Relaxed structures: TaW2Mo5

In TaW2Mo5, one W atom in 8 was replaced by V or Zr. All runs used one cell of 32 atoms, in which the atoms and the lattice relaxed.

TaW2Mo5 (I4/mmm), relaxed in HISS:
{"group": "I4/mmm", "cell": {"a": 6.312, "c": 6.307}, "sites": [["Mo", "2b", 0, 0, 0.5], ["Mo", "8f", 0.25, 0.25, 0.25], ["Ta", "2a", 0, 0, 0], ["W", "4c", 0, 0.5, 0]]}

V substituting for W in TaW2Mo5 (I4/mmm), 1 in 8, relaxed in r2SCAN:
{"group": "Fmmm", "cell": {"a": 12.655, "b": 12.662, "c": 12.663}, "sites": [["Mo", "8e", 0.25, 0.25, 0], ["Mo", "8i", 0, 0, 0.249], ["Mo", "32p", 0.1245, 0.1244, 0.1246], ["Mo", "32p", 0.125, 0.125, 0.3751], ["Ta", "8d", 0.25, 0, 0.25], ["Ta", "8h", 0, 0.2492, 0], ["V", "4a", 0, 0, 0], ["W", "4b", 0, 0, 0.5], ["W", "8c", 0, 0.25, 0.25], ["W", "8f", 0.25, 0.25, 0.25], ["W", "8g", 0.2491, 0, 0]]}

V substituting for W in TaW2Mo5 (I4/mmm), 1 in 8, relaxed in PBEsol:
{"group": "Fmmm", "cell": {"a": 12.578, "b": 12.585, "c": 12.585}, "sites": [["Mo", "8e", 0.25, 0.25, 0], ["Mo", "8i", 0, 0, 0.249], ["Mo", "32p", 0.1245, 0.1243, 0.1245], ["Mo", "32p", 0.125, 0.125, 0.3751], ["Ta", "8d", 0.25, 0, 0.25], ["Ta", "8h", 0, 0.2491, 0], ["V", "4a", 0, 0, 0], ["W", "4b", 0, 0, 0.5], ["W", "8c", 0, 0.25, 0.25], ["W", "8f", 0.25, 0.25, 0.25], ["W", "8g", 0.2491, 0, 0]]}

V substituting for W in TaW2Mo5 (I4/mmm), 1 in 8, relaxed in HSE06:
{"group": "Fmmm", "cell": {"a": 12.614, "b": 12.615, "c": 12.618}, "sites": [["Mo", "8e", 0.25, 0.25, 0], ["Mo", "8i", 0, 0, 0.2491], ["Mo", "32p", 0.1244, 0.1242, 0.1245], ["Mo", "32p", 0.125, 0.1251, 0.375], ["Ta", "8d", 0.25, 0, 0.25], ["Ta", "8h", 0, 0.2492, 0], ["V", "4a", 0, 0, 0], ["W", "4b", 0, 0, 0.5], ["W", "8c", 0, 0.25, 0.25], ["W", "8f", 0.25, 0.25, 0.25], ["W", "8g", 0.2491, 0, 0]]}

V substituting for W in TaW2Mo5 (I4/mmm), 1 in 8, relaxed in HISS:
{"group": "Fmmm", "cell": {"a": 12.591, "b": 12.598, "c": 12.599}, "sites": [["Mo", "8e", 0.25, 0.25, 0], ["Mo", "8i", 0, 0, 0.2492], ["Mo", "32p", 0.1244, 0.1242, 0.1244], ["Mo", "32p", 0.125, 0.1251, 0.375], ["Ta", "8d", 0.25, 0, 0.25], ["Ta", "8h", 0, 0.2493, 0], ["V", "4a", 0, 0, 0], ["W", "4b", 0, 0, 0.5], ["W", "8c", 0, 0.25, 0.25], ["W", "8f", 0.25, 0.25, 0.25], ["W", "8g", 0.2492, 0, 0]]}

Zr substituting for W in TaW2Mo5 (I4/mmm), 1 in 8, relaxed in r2SCAN:
{"group": "Fmmm", "cell": {"a": 12.718, "b": 12.719, "c": 12.72}, "sites": [["Mo", "8c", 0, 0.25, 0.25], ["Mo", "8g", 0.2487, 0, 0], ["Mo", "32p", 0.1245, 0.1244, 0.1244], ["Mo", "32p", 0.127, 0.1272, 0.3728], ["Ta", "8e", 0.25, 0.25, 0], ["Ta", "8i", 0, 0, 0.2491], ["W", "4a", 0, 0, 0], ["W", "8d", 0.25, 0, 0.25], ["W", "8f", 0.25, 0.25, 0.25], ["W", "8h", 0, 0.2489, 0], ["Zr", "4b", 0, 0, 0.5]]}

Zr substituting for W in TaW2Mo5 (I4/mmm), 1 in 8, relaxed in PBEsol:
{"group": "Fmmm", "cell": {"a": 12.638, "b": 12.638, "c": 12.642}, "sites": [["Mo", "8c", 0, 0.25, 0.25], ["Mo", "8g", 0.2488, 0, 0], ["Mo", "32p", 0.1246, 0.1245, 0.1245], ["Mo", "32p", 0.1268, 0.127, 0.373], ["Ta", "8e", 0.25, 0.25, 0], ["Ta", "8i", 0, 0, 0.2491], ["W", "4a", 0, 0, 0], ["W", "8d", 0.25, 0, 0.25], ["W", "8f", 0.25, 0.25, 0.25], ["W", "8h", 0, 0.2489, 0], ["Zr", "4b", 0, 0, 0.5]]}

Zr substituting for W in TaW2Mo5 (I4/mmm), 1 in 8, relaxed in HSE06:
{"group": "Fmmm", "cell": {"a": 12.675, "b": 12.675, "c": 12.675}, "sites": [["Mo", "8d", 0.25, 0, 0.25], ["Mo", "8h", 0, 0.2487, 0.5], ["Mo", "32p", 0.1244, 0.1245, 0.3756], ["Mo", "32p", 0.1273, 0.1271, 0.1273], ["Ta", "8e", 0.25, 0.25, 0], ["Ta", "8i", 0, 0, 0.2508], ["W", "4b", 0, 0, 0.5], ["W", "8c", 0, 0.25, 0.25], ["W", "8f", 0.25, 0.25, 0.25], ["W", "8g", 0.249, 0, 0.5], ["Zr", "4a", 0, 0, 0]]}

Zr substituting for W in TaW2Mo5 (I4/mmm), 1 in 8, relaxed in HISS:
{"group": "Fmmm", "cell": {"a": 12.653, "b": 12.653, "c": 12.655}, "sites": [["Mo", "8c", 0, 0.25, 0.25], ["Mo", "8g", 0.2488, 0, 0], ["Mo", "32p", 0.1245, 0.1244, 0.1244], ["Mo", "32p", 0.1271, 0.1274, 0.3726], ["Ta", "8e", 0.25, 0.25, 0], ["Ta", "8i", 0, 0, 0.2493], ["W", "4a", 0, 0, 0], ["W", "8d", 0.25, 0, 0.25], ["W", "8f", 0.25, 0.25, 0.25], ["W", "8h", 0, 0.2491, 0], ["Zr", "4b", 0, 0, 0.5]]}
